Relaxed surfaces of Y2Mo3Ge4 (P21/c)

Miller indices refer to the conventional cell with roughly a = 7.0 Å, b = 7.1 Å, c = 6.9 Å, beta = 109.3°. A slab's termination, or an adsorbate's site, needn't be the most stable one. Unless it was free, the lattice is the bulk crystal's, which may come from another functional.

A (100) slab (16 Ge, 12 Mo and 8 Y atoms), relaxed in r2SCAN:
36
Lattice="6.8861 0 0 0 7.0351 0 0 0 27.2439" pbc="T T F"
Ge 1.326 3.887 7.642
Ge 4.769 6.666 7.642
Y 2.33 1.126 8.172
Y 5.773 2.391 8.172
Mo 3.429 4.729 8.802
Mo 6.872 5.823 8.802
Ge 0.24 0.958 10.259
Ge 3.683 2.559 10.259
Ge 5.52 4.445 10.321
Ge 2.076 6.107 10.321
Mo 4.601 0.031 10.407
Mo 1.158 3.486 10.407
Mo 2.328 1.157 11.935
Mo 5.771 2.361 11.935
Y 3.491 4.708 12.367
Y 0.048 5.844 12.367
Ge 4.612 0.317 13.046
Ge 1.169 3.2 13.046
Ge 5.71 3.835 14.198
Ge 2.267 6.718 14.198
Y 6.831 1.191 14.877
Y 3.388 2.327 14.877
Mo 1.108 4.674 15.309
Mo 4.551 5.879 15.309
Mo 5.721 3.549 16.837
Mo 2.278 7.004 16.837
Ge 4.803 0.928 16.923
Ge 1.36 2.59 16.923
Ge 3.196 4.476 16.985
Ge 6.639 6.077 16.985
Mo 0.007 1.212 18.442
Mo 3.45 2.306 18.442
Y 1.106 4.644 19.072
Y 4.549 5.909 19.072
Ge 2.11 0.37 19.601
Ge 5.553 3.148 19.601

A (011) slab (24 Ge, 18 Mo and 12 Y atoms), relaxed in r2SCAN:
54
Lattice="6.9672 0 0 2.2709 9.5789 0 0 0 29.5751" pbc="T T F"
Ge 7.382 8.937 7.653
Y 1.085 4.255 8.246
Mo 6.695 1.072 8.453
Y 4.73 8.339 8.62
Ge 5.464 3.28 8.77
Ge 3.375 5.86 9.062
Ge 2.233 1.638 9.294
Mo 8.198 7.551 9.677
Mo 4.763 0.914 9.982
Mo 5.834 5.537 10.114
Mo 3.545 3.568 10.455
Ge 2.662 9.448 10.527
Ge 1.432 5.185 10.891
Ge 6.155 8.049 11.057
Y 7.017 2.705 11.283
Y 3.558 6.974 11.856
Mo 2.413 0.505 11.996
Ge 4.403 2.045 12.405
Ge 5.025 4.612 12.44
Mo 6.988 6.19 12.8
Y 8.13 9.247 12.949
Y 2.415 3.971 13.506
Ge 5.511 8.239 13.656
Ge 1.031 1.518 13.901
Ge 2.175 6.772 14.342
Mo 5.852 3.043 14.382
Mo 3.561 1.132 14.788
Mo 4.696 5.922 14.788
Ge 7.217 5.072 15.233
Mo 3.541 8.801 15.193
Ge 6.09 0.747 15.674
Ge 3.881 3.605 15.919
Y 6.978 7.872 16.069
Y 1.262 2.597 16.627
Mo 2.404 5.653 16.775
Ge 4.367 7.231 17.135
Ge 2.719 0.219 17.17
Mo 4.708 1.76 17.579
Y 5.834 4.87 17.719
Y 2.375 9.139 18.292
Ge 3.237 3.795 18.519
Ge 7.96 6.659 18.684
Ge 6.731 2.396 19.048
Mo 5.847 8.275 19.12
Mo 3.558 6.307 19.461
Mo 2.358 1.351 19.594
Mo 1.195 4.293 19.899
Ge 4.889 0.626 20.281
Ge 6.017 5.984 20.513
Ge 3.928 8.564 20.805
Y 4.662 3.505 20.955
Mo 0.426 1.193 21.122
Y 8.307 7.589 21.33
Ge 2.01 2.906 21.922

A (110) slab (48 Ge, 36 Mo and 24 Y atoms), relaxed in r2SCAN:
108
Lattice="9.9012 0 0 3.196 13.3963 0 0 0 29.7138" pbc="T T F"
Y 4.804 3.386 7.912
Y 6.346 10.14 7.945
Ge 8.502 8.096 8.234
Mo 9.544 10.437 8.21
Y 9.773 1.081 8.344
Ge 6.827 1.403 8.258
Ge 2.795 1.476 8.301
Y 11.494 7.736 8.282
Ge 4.507 8.037 8.285
Ge 7.997 12.278 8.931
Ge 6.481 5.291 9.271
Ge 11.53 10.201 9.681
Mo 10.452 12.713 9.705
Ge 9.769 3.544 9.812
Mo 4.022 6.079 9.833
Mo 8.844 6.082 9.821
Mo 5.625 12.827 9.828
Ge 3.181 12.171 10.044
Mo 4.841 1.161 10.102
Ge 1.545 5.456 10.062
Mo 6.463 7.818 10.106
Mo 7.357 2.946 10.362
Mo 8.916 9.624 10.363
Mo 2.351 2.939 10.505
Mo 4.02 9.606 10.502
Ge 4.786 3.762 10.727
Ge 6.417 10.484 10.727
Ge 6.917 0.716 11.787
Y 9.839 1.206 11.771
Y 11.425 7.886 11.771
Ge 2.85 0.754 11.868
Ge 4.45 7.432 11.866
Ge 8.494 7.384 11.874
Y 8.066 12.198 12.297
Y 6.439 5.477 12.363
Mo 4.793 11.824 12.436
Mo 3.192 5.144 12.458
Y 11.453 11.463 12.48
Y 9.861 4.773 12.557
Ge 1.946 2.848 13.121
Ge 7.801 2.881 13.066
Ge 3.537 9.537 13.096
Ge 9.422 9.578 13.11
Y 4.87 2.341 13.151
Y 6.46 9.037 13.159
Ge 1.611 6.462 14.239
Ge 3.206 13.152 14.199
Mo 7.394 0.638 14.417
Mo 4.016 7.289 14.449
Mo 2.415 0.599 14.459
Mo 8.978 7.328 14.46
Ge 6.356 11.464 14.615
Ge 4.739 4.752 14.652
Mo 9.805 2.385 14.857
Mo 11.403 9.083 14.857
Ge 4.97 0.019 15.061
Ge 6.549 6.702 15.099
Mo 2.315 4.132 15.297
Mo 7.294 4.171 15.255
Mo 3.927 10.839 15.253
Mo 8.889 10.878 15.264
Ge 9.699 5.014 15.515
Ge 11.294 11.704 15.475
Ge 1.908 1.889 16.648
Ge 7.763 1.922 16.593
Y 4.839 2.429 16.563
Ge 3.483 8.589 16.603
Ge 9.368 8.629 16.618
Y 6.445 9.129 16.555
Y 11.354 6.703 17.233
Y 12.946 13.394 17.157
Mo 8.112 6.342 17.278
Mo 9.713 13.023 17.255
Y 4.839 5.968 17.417
Y 6.466 12.69 17.351
Ge 6.859 4.016 17.846
Ge 8.455 10.734 17.847
Ge 4.411 10.782 17.84
Y 9.772 3.564 17.942
Ge 2.792 4.054 17.927
Y 11.381 10.28 17.942
Ge 4.923 1.009 18.987
Ge 6.488 7.682 18.986
Mo 7.358 1.831 19.209
Mo 8.885 8.56 19.212
Mo 2.352 1.824 19.351
Mo 3.989 8.543 19.351
Mo 4.868 3.609 19.612
Mo 6.442 10.349 19.608
Ge 9.724 5.996 19.67
Ge 11.36 12.71 19.651
Ge 9.841 1.226 19.901
Mo 7.28 5.339 19.886
Mo 4.061 12.085 19.893
Mo 8.883 12.088 19.881
Mo 2.453 5.454 20.008
Ge 11.276 7.965 20.033
Ge 6.424 12.876 20.443
Ge 4.908 5.889 20.783
Ge 6.914 3.294 21.413
Y 9.837 3.689 21.369
Ge 8.398 10.129 21.428
Y 11.312 10.43 21.431
Ge 2.882 3.367 21.456
Mo 3.361 7.729 21.504
Ge 4.403 10.071 21.48
Y 4.905 1.384 21.802
Y 6.559 8.027 21.769

A (11-1) slab (24 Ge, 18 Mo and 12 Y atoms), relaxed in r2SCAN:
54
Lattice="8.0197 0 0 -3.9399 9.0216 0 0 0 28.5077" pbc="T T F"
Ge 4.839 5.148 7.635
Ge 2.361 0.752 8.328
Y 1.065 8.505 8.352
Mo 4.304 2.862 8.613
Ge 0.12 5.766 8.75
Mo -2.017 7.238 8.681
Ge 6.574 1.882 8.805
Y 1.059 3.112 9.611
Mo 0.117 0.011 9.834
Mo 6.022 4.455 9.834
Y 3.011 5.951 9.869
Ge 3.79 3.345 10.932
Ge -2.553 6.918 10.994
Ge 1.88 8.337 11.109
Y 3.03 0.452 11.153
Mo -0.003 6.35 11.346
Mo 6.028 1.868 11.37
Ge 0.526 1.526 12.031
Ge -0.498 3.953 12.038
Mo 4.015 8.156 12.731
Mo 2.009 3.624 12.796
Ge 2.206 6.198 12.789
Y 5.032 4.983 12.997
Ge -1.452 7.526 13.241
Ge 4.186 2.155 13.277
Y 1.039 8.581 14.057
Mo 1.97 0.975 14.254
Mo 0 5.486 14.254
Y -1.039 2.391 14.451
Ge 3.834 8.817 15.231
Ge 1.452 3.446 15.267
Y 2.988 5.989 15.511
Ge 5.814 4.774 15.718
Mo -2.009 7.348 15.712
Mo 4.005 2.816 15.776
Ge 3.414 0.424 16.477
Ge 0.498 7.019 16.47
Mo 5.932 0.083 17.137
Mo 0.003 4.623 17.161
Y 0.91 1.499 17.354
Ge 6.139 2.635 17.399
Ge 2.553 4.054 17.513
Ge 4.229 7.627 17.576
Y 5.008 5.021 18.639
Mo 3.823 1.939 18.674
Mo 1.998 6.517 18.674
Y -1.059 7.86 18.896
Ge 5.386 0.068 19.703
Mo 2.017 3.734 19.826
Ge -0.12 5.206 19.758
Mo 3.715 8.11 19.895
Ge 1.579 1.198 20.18
Y -1.065 2.467 20.156
Ge 3.181 5.825 20.873
